Relaxed structures: R-3m LiCoO2(10-14) on Pnnm FeP2(101)

2 cells of LiCoO2(10-14) on 1 of FeP2(101), with [20-2-1] along [10-1]; the film is strained by +0.2% and −0.4% in the plane and +0.2% along its normal. The learned potential PET-MAD placed the film on the substrate, for up to three pairs of terminations. DFT then relaxed up to 6 Å on each side of the interface, with the rest of the substrate held and the rest of the film rigid, and the same atoms of each slab alone.

The interface (18 Co, 20 Fe, 18 Li, 36 O and 40 P atoms), relaxed in r2SCAN+rVV10:
132
Lattice="5.6158 0 0 0 5.6211 0 0 0 53.76" pbc="T T F"
P 5.399 3.595 6.957
P 2.589 4.847 6.955
Fe 3.391 2.865 7.302
Fe 0.584 5.574 7.299
P 4.145 0.76 7.439
P 1.336 2.056 7.439
P 4.111 3.536 9.197
P 1.305 4.899 9.194
Fe 4.841 0.008 9.604
Fe 2.03 2.805 9.603
P 2.793 0.748 9.983
P 5.598 2.064 9.984
P 2.808 3.545 11.542
P 0 4.886 11.542
Fe 3.544 0 11.947
Fe 0.736 2.811 11.947
P 1.471 0.735 12.353
P 4.279 2.076 12.353
P 1.499 3.545 13.916
P 4.307 4.886 13.916
Fe 2.235 0 14.321
Fe 5.043 2.811 14.321
P 0.163 0.735 14.727
P 2.971 2.076 14.727
P 0.191 3.545 16.29
P 2.999 4.886 16.29
Fe 0.927 0 16.695
Fe 3.735 2.811 16.695
P 4.47 0.735 17.101
P 1.662 2.076 17.101
P 4.498 3.545 18.664
P 1.69 4.886 18.664
Fe 5.234 0 19.069
Fe 2.426 2.811 19.069
P 3.162 0.735 19.475
P 0.354 2.076 19.475
P 3.19 3.545 21.038
P 0.382 4.886 21.038
Fe 3.925 0 21.443
Fe 1.117 2.811 21.443
P 1.853 0.735 21.849
P 4.661 2.076 21.849
P 1.881 3.545 23.412
P 4.689 4.886 23.412
Fe 2.617 0 23.817
Fe 5.425 2.811 23.817
P 0.555 0.737 24.214
P 3.359 2.079 24.228
P 0.558 3.553 25.787
P 3.378 4.879 25.78
Fe 4.133 2.822 26.178
Fe 1.294 5.619 26.213
P 4.861 0.748 26.588
P 2.033 2.092 26.557
P 2.03 4.822 28.189
P 4.802 3.521 28.31
Fe 2.746 2.754 28.469
P 3.541 0.779 28.709
Fe 0.003 5.606 28.664
P 0.728 2.062 29.006
O 0.133 5.019 30.577
O 0.218 2.181 30.675
Co 4.462 0.739 30.805
Co 4.446 3.574 30.772
Li 1.713 0.7 31.045
Li 1.721 3.637 30.98
O 3.209 2.171 31.089
O 3.203 4.975 31.058
O 4.497 0.781 32.796
O 4.504 3.599 32.842
Co 3.205 2.191 32.935
Co 3.2 4.993 32.932
O 1.89 0.78 33.017
Li 0.341 2.201 32.98
O 1.892 3.595 33.016
Li 0.318 4.989 32.999
Co 1.802 0.784 34.931
Li 4.591 0.789 34.945
O 3.095 2.188 34.871
Co 1.802 3.595 34.931
Li 4.594 3.592 34.931
O 3.097 5.002 34.855
O 0.506 2.189 35.009
O 0.504 5.001 35.009
O 1.705 0.786 36.838
O 1.705 3.596 36.838
Co 0.413 2.191 36.918
Li 3.221 2.192 36.919
Co 0.413 5.001 36.918
Li 3.221 5.002 36.919
O 4.738 0.785 36.995
O 4.738 3.596 36.995
O 0.318 2.191 38.83
O 0.318 5.002 38.83
Li 1.835 0.786 38.911
Co 4.642 0.785 38.91
Li 1.835 3.597 38.911
Co 4.642 3.596 38.91
O 3.352 2.191 38.987
O 3.352 5.001 38.987
O 4.547 0.786 40.822
O 4.547 3.596 40.822
Li 0.448 2.192 40.903
Co 3.256 2.191 40.902
Li 0.448 5.002 40.903
Co 3.256 5.001 40.902
O 1.965 0.785 40.979
O 1.965 3.596 40.979
O 3.161 2.191 42.814
O 3.161 5.002 42.814
Co 1.869 0.785 42.894
Li 4.677 0.786 42.895
Co 1.869 3.596 42.894
Li 4.677 3.597 42.895
O 0.578 2.191 42.971
O 0.578 5.001 42.971
O 1.778 0.787 44.802
O 1.778 3.597 44.802
Co 0.495 2.191 44.897
Li 3.255 2.188 44.935
Co 0.495 5.002 44.897
Li 3.255 4.999 44.935
O 4.831 0.786 45.005
O 4.831 3.597 45.005
Co 4.696 0.786 46.831
O 0.402 2.193 46.815
Co 4.696 3.597 46.831
O 0.402 5.003 46.815
Li 1.972 0.789 46.944
O 3.46 2.192 46.94
Li 1.972 3.599 46.944
O 3.46 5.002 46.94

The strained slab of R-3m LiCoO2(10-14) alone (18 Co, 18 Li and 36 O atoms), relaxed in r2SCAN+rVV10:
72
Lattice="5.6158 0 0 0 5.6211 0 0 0 30.24" pbc="T T F"
Li 1.715 0.809 7.115
O 0.228 2.212 7.093
Li 1.715 3.619 7.115
O 0.228 5.023 7.093
Co 4.614 0.807 7.197
O 3.293 2.212 7.227
Co 4.614 3.617 7.197
O 3.293 5.022 7.227
O 4.474 0.807 9.037
O 4.474 3.617 9.037
Li 0.423 2.213 9.1
Co 3.196 2.212 9.133
Li 0.423 5.023 9.1
Co 3.196 5.022 9.133
O 1.909 0.807 9.232
O 1.909 3.617 9.232
Co 1.817 0.806 11.134
O 3.112 2.212 11.057
Co 1.817 3.617 11.134
O 3.112 5.022 11.057
Li 4.621 0.807 11.156
O 0.522 2.212 11.216
Li 4.621 3.617 11.156
O 0.522 5.022 11.216
O 1.726 0.806 13.048
O 1.726 3.617 13.048
Co 0.434 2.211 13.127
Li 3.242 2.212 13.128
Co 0.434 5.022 13.127
Li 3.242 5.022 13.128
O 4.76 0.806 13.205
O 4.76 3.616 13.205
O 0.339 2.212 15.04
O 0.339 5.022 15.04
Li 1.856 0.807 15.12
Co 4.663 0.806 15.119
Li 1.856 3.617 15.12
Co 4.663 3.616 15.119
O 3.373 2.211 15.197
O 3.373 5.022 15.197
O 4.568 0.806 17.032
O 4.568 3.617 17.032
Li 0.469 2.212 17.112
Co 3.277 2.211 17.111
Li 0.469 5.022 17.112
Co 3.277 5.022 17.111
O 1.986 0.806 17.189
O 1.986 3.616 17.189
O 3.182 2.212 19.024
O 3.182 5.022 19.024
Co 1.89 0.806 19.103
Li 4.698 0.807 19.104
Co 1.89 3.616 19.103
Li 4.698 3.617 19.104
O 0.6 2.211 19.181
O 0.6 5.022 19.181
O 1.799 0.807 21.011
O 1.799 3.617 21.011
Co 0.517 2.212 21.106
Li 3.276 2.209 21.144
Co 0.517 5.022 21.106
Li 3.276 5.019 21.144
O 4.853 0.807 21.215
O 4.853 3.617 21.215
Co 4.717 0.807 23.04
O 0.423 2.213 23.024
Co 4.717 3.617 23.04
O 0.423 5.024 23.024
O 3.481 2.212 23.149
O 3.481 5.022 23.149
Li 1.993 0.809 23.153
Li 1.993 3.62 23.153
